Relaxed crystal structures

Pb2Cu4CdZnS8 (P-42m), relaxed in r2SCAN:
{"group": "P-42m", "cell": {"a": 5.566, "c": 11.029}, "sites": [["Cu", "4m", 0, 0.5, 0.2565], ["Cd", "1a", 0, 0, 0], ["Zn", "1b", 0.5, 0.5, 0.5], ["Pb", "1c", 0, 0, 0.5], ["Pb", "1d", 0.5, 0.5, 0], ["S", "4n", 0.2433, 0.2433, 0.1497], ["S", "4n", 0.2687, 0.2687, 0.6356]]}

Cu4CdZnGe2S8 (P-42m), relaxed in r2SCAN:
{"group": "P-42m", "cell": {"a": 5.385, "c": 10.571}, "sites": [["Cu", "4m", 0, 0.5, 0.2549], ["Cd", "1a", 0, 0, 0], ["Zn", "1b", 0.5, 0.5, 0.5], ["Ge", "1c", 0, 0, 0.5], ["Ge", "1d", 0.5, 0.5, 0], ["S", "4n", 0.2717, 0.2717, 0.1352], ["S", "4n", 0.2403, 0.2403, 0.6254]]}

Pb2Cu4CdZnSe8 (P-42m), relaxed in r2SCAN:
{"group": "P-42m", "cell": {"a": 5.842, "c": 11.566}, "sites": [["Cu", "4m", 0, 0.5, 0.2561], ["Cd", "1a", 0, 0, 0], ["Zn", "1b", 0.5, 0.5, 0.5], ["Pb", "1c", 0, 0, 0.5], ["Pb", "1d", 0.5, 0.5, 0], ["Se", "4n", 0.2424, 0.2424, 0.149], ["Se", "4n", 0.2687, 0.2687, 0.6364]]}

Cu4CdZnSi2S8 (P-42m), relaxed in r2SCAN:
{"group": "P-42m", "cell": {"a": 5.34, "c": 10.383}, "sites": [["Cu", "4m", 0, 0.5, 0.2545], ["Cd", "1a", 0, 0, 0], ["Zn", "1b", 0.5, 0.5, 0.5], ["Si", "1c", 0, 0, 0.5], ["Si", "1d", 0.5, 0.5, 0], ["S", "4n", 0.28, 0.28, 0.1306], ["S", "4n", 0.2315, 0.2315, 0.6215]]}

Cu4HgZnSi2S8 (P-42m), relaxed in r2SCAN:
{"group": "P-42m", "cell": {"a": 5.343, "c": 10.401}, "sites": [["Cu", "4m", 0, 0.5, 0.2551], ["Hg", "1a", 0, 0, 0], ["Zn", "1b", 0.5, 0.5, 0.5], ["Si", "1c", 0, 0, 0.5], ["Si", "1d", 0.5, 0.5, 0], ["S", "4n", 0.2817, 0.2817, 0.132], ["S", "4n", 0.2314, 0.2314, 0.6213]]}
